Relaxed structures from a DFT study of Al on Mo's site at the ⟨100⟩ edge dislocation in Mo (Im-3m)

They can include metastable forms and reference structures, such as a clean host or a free molecule. Learned potentials proposed many of the starting structures, and made any amorphous part.

The defect in the dipole's cell (AlMo587), relaxed in PBEsol with the first 380 atoms held:
588
Lattice="33.1361 0 0 0.0801 30.9729 2.2131 0 0 8.8525" pbc="T T T"
Mo 2.434 0.115 2.214
Mo 15.677 0.063 2.215
Mo 5.752 0.269 2.214
Mo 12.323 0.321 2.215
Mo 9.05 0.395 2.215
Mo 23.997 1.814 2.214
Mo 20.755 1.873 2.214
Mo 27.247 1.895 2.215
Mo 30.522 2.029 2.214
Mo 17.471 2.063 2.214
Mo 0.67 2.172 2.214
Mo 3.99 2.324 2.214
Mo 14.122 2.3 2.215
Mo 7.349 2.524 2.214
Mo 10.694 2.629 2.215
Mo 22.416 4.029 2.215
Mo 25.617 4.036 2.215
Mo 19.206 4.133 2.215
Mo 28.83 4.128 2.214
Mo 15.973 4.303 2.215
Mo 32.056 4.253 2.214
Mo 2.166 4.386 2.214
Mo 5.458 4.538 2.214
Mo 12.685 4.525 2.216
Mo 8.857 4.796 2.215
Mo 24.039 6.228 2.215
Mo 20.884 6.273 2.215
Mo 27.196 6.273 2.215
Mo 17.724 6.394 2.215
Mo 30.359 6.372 2.214
Mo 0.39 6.494 2.215
Mo 3.573 6.622 2.215
Mo 11.289 6.626 2.218
Mo 14.548 6.554 2.215
Mo 6.757 6.777 2.215
Mo 19.416 8.543 2.215
Mo 22.511 8.459 2.215
Mo 25.614 8.457 2.215
Mo 28.721 8.528 2.214
Mo 31.82 8.642 2.214
Mo 16.344 8.687 2.215
Mo 1.76 8.773 2.214
Mo 13.34 8.846 2.216
Mo 4.787 8.926 2.214
Mo 7.712 9.121 2.216
Mo 10.466 9.086 2.216
Mo 21.018 10.728 2.215
Mo 24.078 10.677 2.214
Mo 27.144 10.715 2.214
Mo 30.202 10.817 2.214
Mo 17.98 10.856 2.215
Mo 0.104 10.951 2.214
Mo 14.979 11.032 2.215
Mo 3.113 11.105 2.214
Mo 12.019 11.245 2.215
Mo 6.087 11.284 2.215
Mo 9.059 11.44 2.216
Mo 31.664 13.139 2.214
Mo 16.539 13.212 2.215
Mo 1.531 13.295 2.214
Mo 13.554 13.409 2.215
Mo 4.524 13.46 2.214
Mo 7.526 13.598 2.215
Mo 10.556 13.59 2.215
Mo 33.128 15.487 2.214
Mo 2.993 15.645 2.214
Mo 6.005 15.781 2.215
Mo 9.036 15.83 2.215
Mo 12.066 15.757 2.214
Mo 1.456 17.835 2.215
Mo 13.58 17.935 2.214
Mo 4.477 17.969 2.215
Mo 10.555 18.044 2.214
Mo 7.514 18.054 2.215
Mo 2.918 20.157 2.215
Mo 12.102 20.246 2.214
Mo 5.977 20.26 2.215
Mo 9.043 20.297 2.214
Mo 4.4 22.446 2.214
Mo 7.506 22.517 2.214
Mo 10.61 22.515 2.213
Mo 2.761 24.602 2.214
Mo 5.925 24.702 2.214
Mo 9.081 24.747 2.214
Mo 12.236 24.702 2.214
Mo 1.064 26.721 2.214
Mo 4.29 26.847 2.214
Mo 13.915 26.841 2.214
Mo 7.504 26.938 2.214
Mo 10.705 26.945 2.214
Mo 32.45 28.802 2.214
Mo 2.599 28.945 2.214
Mo 15.65 28.911 2.214
Mo 5.874 29.08 2.214
Mo 12.366 29.101 2.214
Mo 9.124 29.161 2.214
Mo 17.444 30.911 2.214
Mo 30.687 30.859 2.214
Mo 0.778 0.038 4.427
Mo 4.091 0.192 4.427
Mo 13.983 0.196 4.428
Mo 7.407 0.346 4.428
Mo 10.68 0.395 4.428
Mo 22.375 1.824 4.427
Mo 25.617 1.842 4.427
Mo 19.115 1.961 4.427
Mo 28.881 1.958 4.428
Mo 32.161 2.1 4.427
Mo 2.322 2.247 4.427
Mo 15.801 2.174 4.428
Mo 5.661 2.414 4.427
Mo 12.339 2.514 4.428
Mo 9 2.595 4.428
Mo 24.013 4.018 4.428
Mo 20.811 4.069 4.428
Mo 27.222 4.077 4.428
Mo 17.583 4.215 4.428
Mo 30.44 4.188 4.428
Mo 0.538 4.319 4.428
Mo 14.342 4.405 4.428
Mo 3.791 4.456 4.427
Mo 7.144 4.661 4.428
Mo 10.455 4.899 4.429
Mo 22.459 6.238 4.428
Mo 25.615 6.241 4.428
Mo 19.301 6.326 4.428
Mo 28.774 6.317 4.427
Mo 31.938 6.432 4.428
Mo 16.128 6.475 4.428
Mo 1.97 6.557 4.427
Mo 12.932 6.615 4.43
Mo 5.148 6.69 4.428
Mo 8.415 6.878 4.427
Mo 24.06 8.447 4.428
Mo 20.96 8.493 4.428
Mo 27.167 8.486 4.428
Mo 17.872 8.609 4.428
Mo 30.271 8.582 4.427
Mo 0.225 8.705 4.427
Mo 3.281 8.844 4.428
Mo 14.824 8.769 4.429
Mo 11.86 8.926 4.429
Mo 6.259 9.002 4.428
Mo 9.098 9.301 4.43
Mo 22.546 10.692 4.428
Mo 25.611 10.685 4.427
Mo 19.496 10.786 4.428
Mo 28.675 10.76 4.427
Mo 16.474 10.94 4.428
Mo 31.725 10.88 4.427
Mo 1.613 11.026 4.427
Mo 13.495 11.123 4.428
Mo 4.602 11.191 4.428
Mo 7.555 11.398 4.428
Mo 10.557 11.389 4.429
Mo 0.031 13.216 4.427
Mo 15.046 13.31 4.428
Mo 3.028 13.378 4.427
Mo 6.022 13.54 4.428
Mo 12.062 13.508 4.428
Mo 9.043 13.622 4.428
Mo 1.492 15.567 4.427
Mo 4.498 15.715 4.428
Mo 13.567 15.676 4.427
Mo 7.518 15.821 4.428
Mo 10.553 15.811 4.428
Mo 2.965 17.906 4.428
Mo 5.994 18.022 4.428
Mo 12.071 18.002 4.427
Mo 9.035 18.062 4.428
Mo 4.446 20.214 4.428
Mo 7.51 20.289 4.427
Mo 10.575 20.283 4.427
Mo 2.85 22.392 4.428
Mo 5.954 22.488 4.427
Mo 9.06 22.527 4.427
Mo 12.161 22.481 4.427
Mo 4.346 24.657 4.427
Mo 7.506 24.734 4.427
Mo 10.661 24.736 4.427
Mo 2.68 26.786 4.427
Mo 5.898 26.898 4.427
Mo 12.31 26.905 4.427
Mo 9.107 26.956 4.427
Mo 0.96 28.874 4.427
Mo 4.24 29.016 4.427
Mo 14.005 29.014 4.428
Mo 7.503 29.132 4.427
Mo 10.745 29.151 4.428
Mo 32.342 30.936 4.427
Mo 2.434 0.115 6.641
Mo 15.677 0.063 6.641
Mo 5.753 0.269 6.64
Mo 12.323 0.321 6.641
Mo 9.05 0.395 6.641
Mo 23.997 1.814 6.641
Mo 20.755 1.873 6.64
Mo 27.247 1.895 6.641
Mo 30.522 2.029 6.641
Mo 17.471 2.063 6.641
Mo 0.67 2.172 6.641
Mo 3.99 2.324 6.64
Mo 14.122 2.3 6.641
Mo 7.349 2.524 6.641
Mo 10.694 2.629 6.641
Mo 22.416 4.029 6.641
Mo 25.617 4.036 6.641
Mo 19.206 4.133 6.641
Mo 28.83 4.128 6.641
Mo 15.973 4.303 6.641
Mo 32.056 4.253 6.641
Mo 2.166 4.386 6.641
Mo 5.458 4.538 6.64
Mo 12.685 4.525 6.642
Mo 8.857 4.797 6.641
Mo 24.039 6.228 6.641
Mo 20.884 6.273 6.641
Mo 27.196 6.273 6.641
Mo 17.724 6.394 6.641
Mo 30.359 6.372 6.64
Mo 0.39 6.494 6.641
Mo 3.573 6.622 6.641
Mo 11.289 6.626 6.643
Mo 14.548 6.554 6.642
Mo 6.757 6.777 6.641
Mo 19.416 8.543 6.641
Mo 22.511 8.459 6.641
Mo 25.614 8.457 6.641
Mo 28.721 8.528 6.641
Mo 31.82 8.642 6.64
Mo 16.344 8.687 6.642
Mo 1.76 8.773 6.64
Mo 13.34 8.846 6.643
Mo 4.787 8.926 6.641
Mo 7.712 9.121 6.642
Mo 10.466 9.086 6.643
Mo 21.018 10.728 6.641
Mo 24.078 10.677 6.641
Mo 27.144 10.715 6.64
Mo 30.202 10.817 6.64
Mo 17.98 10.856 6.641
Mo 0.104 10.951 6.64
Mo 14.979 11.032 6.641
Mo 3.113 11.105 6.64
Mo 12.019 11.245 6.641
Mo 6.087 11.284 6.641
Mo 9.059 11.44 6.642
Mo 31.664 13.139 6.64
Mo 16.539 13.212 6.641
Mo 1.531 13.295 6.64
Mo 13.554 13.409 6.641
Mo 4.524 13.46 6.64
Mo 7.526 13.598 6.641
Mo 10.556 13.59 6.641
Mo 33.128 15.487 6.64
Mo 2.993 15.645 6.641
Mo 6.005 15.781 6.641
Mo 9.036 15.83 6.641
Mo 12.066 15.757 6.641
Mo 1.456 17.835 6.641
Mo 13.58 17.935 6.64
Mo 4.477 17.969 6.641
Mo 10.555 18.044 6.64
Mo 7.514 18.054 6.641
Mo 2.918 20.157 6.641
Mo 12.102 20.246 6.64
Mo 5.977 20.26 6.641
Mo 9.043 20.297 6.64
Mo 4.4 22.446 6.641
Mo 7.506 22.517 6.64
Mo 10.61 22.515 6.64
Mo 2.761 24.602 6.641
Mo 5.925 24.702 6.64
Mo 9.081 24.747 6.64
Mo 12.236 24.702 6.64
Mo 1.064 26.721 6.64
Mo 4.29 26.847 6.64
Mo 13.915 26.841 6.64
Mo 7.504 26.938 6.64
Mo 10.705 26.945 6.64
Mo 32.45 28.802 6.641
Mo 2.599 28.945 6.64
Mo 15.65 28.911 6.64
Mo 5.874 29.08 6.64
Mo 12.366 29.101 6.641
Mo 9.124 29.161 6.64
Mo 17.444 30.911 6.64
Mo 30.687 30.859 6.641
Mo 0.778 0.038 8.854
Mo 4.091 0.192 8.854
Mo 13.983 0.196 8.854
Mo 7.407 0.346 8.854
Mo 10.68 0.395 8.855
Mo 22.375 1.824 8.854
Mo 25.617 1.842 8.854
Mo 19.115 1.961 8.854
Mo 28.881 1.958 8.855
Mo 32.161 2.1 8.854
Mo 2.322 2.247 8.854
Mo 15.801 2.174 8.855
Mo 5.661 2.414 8.854
Mo 12.339 2.514 8.855
Mo 9 2.595 8.855
Mo 24.013 4.018 8.855
Mo 20.811 4.069 8.854
Mo 27.222 4.077 8.854
Mo 17.583 4.215 8.854
Mo 30.44 4.188 8.854
Mo 0.538 4.319 8.854
Mo 14.341 4.405 8.855
Mo 3.791 4.456 8.854
Mo 7.144 4.661 8.855
Mo 10.456 4.897 8.856
Mo 22.459 6.238 8.855
Mo 25.615 6.241 8.855
Mo 19.301 6.326 8.855
Mo 28.774 6.317 8.854
Mo 31.938 6.432 8.855
Mo 16.128 6.475 8.855
Mo 1.97 6.557 8.854
Mo 12.932 6.615 8.857
Mo 5.148 6.69 8.855
Mo 8.415 6.878 8.854
Mo 24.06 8.447 8.855
Mo 20.96 8.493 8.855
Mo 27.167 8.486 8.854
Mo 17.872 8.609 8.855
Mo 30.271 8.582 8.854
Mo 0.225 8.705 8.854
Mo 3.281 8.844 8.854
Mo 14.824 8.769 8.856
Mo 11.86 8.926 8.856
Mo 6.259 9.002 8.855
Mo 9.098 9.301 8.856
Mo 22.546 10.692 8.854
Mo 25.611 10.685 8.854
Mo 19.496 10.786 8.855
Mo 28.675 10.76 8.854
Mo 16.474 10.94 8.855
Mo 31.725 10.88 8.854
Mo 1.613 11.026 8.854
Mo 13.495 11.123 8.855
Mo 4.602 11.192 8.854
Mo 7.555 11.398 8.854
Mo 10.557 11.389 8.855
Mo 0.031 13.216 8.854
Mo 15.046 13.31 8.855
Mo 3.028 13.378 8.854
Mo 6.022 13.54 8.855
Mo 12.062 13.508 8.855
Mo 9.043 13.622 8.855
Mo 1.492 15.567 8.854
Mo 4.498 15.715 8.855
Mo 13.567 15.676 8.854
Mo 7.518 15.821 8.855
Mo 10.553 15.811 8.854
Mo 2.965 17.906 8.854
Mo 5.994 18.022 8.855
Mo 12.071 18.002 8.854
Mo 9.035 18.062 8.854
Mo 4.446 20.214 8.854
Mo 7.51 20.289 8.854
Mo 10.575 20.283 8.854
Mo 2.85 22.392 8.854
Mo 5.954 22.488 8.854
Mo 9.06 22.527 8.854
Mo 12.161 22.481 8.854
Mo 4.346 24.657 8.854
Mo 7.506 24.734 8.854
Mo 10.661 24.736 8.853
Mo 2.68 26.786 8.854
Mo 5.898 26.898 8.854
Mo 12.31 26.905 8.854
Mo 9.107 26.956 8.854
Mo 0.96 28.874 8.854
Mo 4.24 29.016 8.854
Mo 14.005 29.014 8.854
Mo 7.503 29.132 8.854
Mo 10.745 29.151 8.854
Mo 32.342 30.936 8.854
Mo 22.565 12.93 2.214
Mo 25.607 12.919 2.214
Mo 19.539 13.039 2.216
Mo 28.644 13.003 2.215
Mo 24.083 15.142 2.215
Mo 21.054 15.222 2.212
Mo 27.116 15.193 2.211
Mo 30.128 15.331 2.215
Mo 18.055 15.396 2.215
Mo 15.067 15.585 2.214
Mo 22.565 17.382 2.215
Mo 25.593 17.366 2.217
Mo 28.594 17.514 2.213
Mo 19.572 17.575 2.212
Mo 31.588 17.68 2.214
Mo 16.586 17.768 2.214
Mo 24.063 19.54 2.19
Mo 21.113 19.743 2.218
Mo 27.035 19.685 2.222
Mo 30.003 19.874 2.212
Mo 18.153 19.952 2.21
Mo 33.014 20.025 2.215
Mo 15.147 20.121 2.214
Mo 25.399 21.828 2.224
Mo 22.698 21.909 2.209
Mo 28.317 22.049 2.202
Mo 19.817 22.135 2.2
Mo 31.353 22.201 2.211
Mo 1.299 22.333 2.214
Mo 16.791 22.288 2.211
Mo 13.71 22.431 2.213
Mo 26.34 24.193 2.218
Mo 29.535 24.35 2.212
Mo 18.581 24.421 2.213
Mo 21.85 24.367 2.206
Mo 32.724 24.479 2.215
Mo 15.401 24.577 2.214
Mo 24.274 26.181 2.217
Mo 27.65 26.428 2.211
Mo 20.427 26.454 2.21
Mo 30.95 26.585 2.213
Mo 17.147 26.669 2.214
Mo 22.425 28.343 2.211
Mo 25.771 28.451 2.212
Mo 29.129 28.648 2.215
Mo 18.994 28.676 2.213
Mo 24.07 30.58 2.214
Mo 20.796 30.654 2.214
Mo 27.368 30.706 2.216
Mo 24.085 12.91 4.427
Mo 21.049 12.975 4.428
Mo 27.127 12.953 4.427
Mo 18.036 13.121 4.428
Mo 30.157 13.068 4.427
Mo 25.601 15.15 4.427
Mo 22.567 15.163 4.427
Mo 19.554 15.303 4.427
Mo 28.623 15.257 4.427
Mo 31.628 15.408 4.428
Mo 16.562 15.491 4.427
Mo 24.077 17.363 4.427
Mo 27.098 17.432 4.427
Mo 21.062 17.474 4.427
Mo 30.09 17.6 4.428
Mo 18.081 17.674 4.427
Mo 33.088 17.76 4.428
Mo 15.088 17.858 4.427
Mo 22.568 19.584 4.426
Mo 25.566 19.564 4.428
Mo 28.515 19.788 4.428
Mo 19.641 19.866 4.426
Mo 31.505 19.95 4.428
Mo 16.657 20.038 4.427
Mo 1.395 20.094 4.428
Mo 13.628 20.19 4.427
Mo 24.03 21.652 4.426
Mo 26.861 21.976 4.427
Mo 21.276 22.061 4.425
Mo 29.827 22.132 4.428
Mo 18.314 22.208 4.426
Mo 32.887 22.27 4.428
Mo 15.259 22.365 4.427
Mo 24.688 24.097 4.428
Mo 27.959 24.282 4.427
Mo 20.195 24.366 4.425
Mo 31.143 24.416 4.428
Mo 1.18 24.542 4.427
Mo 16.999 24.497 4.427
Mo 13.822 24.647 4.427
Mo 22.668 26.077 4.426
Mo 25.965 26.315 4.427
Mo 29.323 26.516 4.428
Mo 18.776 26.571 4.426
Mo 32.579 26.654 4.427
Mo 15.538 26.758 4.427
Mo 24.12 28.384 4.427
Mo 20.778 28.46 4.426
Mo 27.459 28.556 4.428
Mo 30.797 28.726 4.428
Mo 17.317 28.8 4.427
Mo 22.439 30.578 4.427
Mo 25.714 30.628 4.427
Mo 19.137 30.779 4.427
Mo 29.029 30.781 4.428
Mo 22.565 12.93 6.641
Mo 25.607 12.919 6.64
Mo 19.539 13.039 6.639
Mo 28.644 13.003 6.638
Mo 24.083 15.142 6.639
Mo 21.054 15.222 6.642
Mo 27.116 15.193 6.642
Mo 30.128 15.331 6.64
Mo 18.055 15.396 6.64
Mo 15.067 15.585 6.64
Mo 22.565 17.382 6.638
Mo 25.593 17.366 6.637
Mo 28.594 17.514 6.643
Mo 19.572 17.574 6.642
Mo 31.588 17.68 6.641
Mo 16.586 17.768 6.64
Mo 21.113 19.743 6.634
Mo 27.035 19.685 6.633
Mo 30.003 19.874 6.645
Mo 18.153 19.952 6.643
Mo 33.014 20.024 6.641
Mo 15.147 20.121 6.639
Mo 25.4 21.828 6.631
Mo 22.698 21.908 6.641
Mo 31.353 22.201 6.644
Mo 1.299 22.333 6.641
Mo 16.791 22.288 6.642
Mo 13.71 22.43 6.641
Mo 26.34 24.193 6.637
Mo 29.535 24.349 6.643
Mo 18.58 24.421 6.639
Mo 21.849 24.368 6.642
Mo 32.724 24.479 6.64
Mo 15.401 24.577 6.639
Mo 24.274 26.181 6.638
Mo 27.65 26.428 6.644
Mo 20.426 26.454 6.641
Mo 30.95 26.585 6.642
Mo 17.147 26.669 6.641
Mo 22.425 28.343 6.643
Mo 25.772 28.451 6.643
Mo 29.129 28.648 6.64
Mo 18.994 28.676 6.64
Mo 24.07 30.58 6.64
Mo 20.796 30.653 6.639
Mo 27.368 30.706 6.639
Mo 24.064 19.54 6.663
Mo 28.317 22.048 6.654
Mo 19.817 22.136 6.65
Mo 24.085 12.913 8.853
Mo 21.048 12.973 8.854
Mo 27.127 12.951 8.853
Mo 18.036 13.123 8.854
Mo 30.156 13.069 8.853
Mo 25.604 15.149 8.853
Mo 22.565 15.161 8.853
Mo 19.55 15.296 8.854
Mo 28.627 15.252 8.853
Mo 31.631 15.407 8.854
Mo 16.559 15.491 8.854
Mo 24.076 17.334 8.853
Mo 27.098 17.426 8.853
Mo 21.06 17.464 8.853
Mo 30.088 17.599 8.854
Mo 18.082 17.673 8.853
Mo 33.086 17.761 8.854
Mo 15.089 17.86 8.853
Mo 25.566 19.545 8.854
Mo 22.561 19.566 8.853
Mo 28.514 19.781 8.854
Mo 19.645 19.868 8.853
Mo 16.66 20.04 8.853
Mo 31.503 19.951 8.854
Mo 1.394 20.094 8.854
Mo 13.63 20.189 8.853
Al 24.043 21.64 8.852
Mo 26.769 21.97 8.854
Mo 21.365 22.082 8.852
Mo 29.805 22.131 8.854
Mo 18.337 22.213 8.852
Mo 32.884 22.269 8.854
Mo 15.261 22.364 8.853
Mo 24.677 24.102 8.855
Mo 27.96 24.276 8.853
Mo 20.197 24.366 8.852
Mo 31.141 24.415 8.854
Mo 1.18 24.541 8.853
Mo 16.997 24.497 8.853
Mo 13.822 24.646 8.853
Mo 22.665 26.061 8.852
Mo 25.956 26.301 8.854
Mo 29.312 26.514 8.854
Mo 18.773 26.57 8.853
Mo 32.578 26.652 8.854
Mo 15.538 26.758 8.853
Mo 24.119 28.383 8.853
Mo 20.778 28.463 8.852
Mo 27.462 28.56 8.854
Mo 30.8 28.726 8.854
Mo 17.316 28.801 8.853
Mo 22.439 30.579 8.853
Mo 25.713 30.629 8.854
Mo 19.137 30.779 8.853
Mo 29.026 30.779 8.854
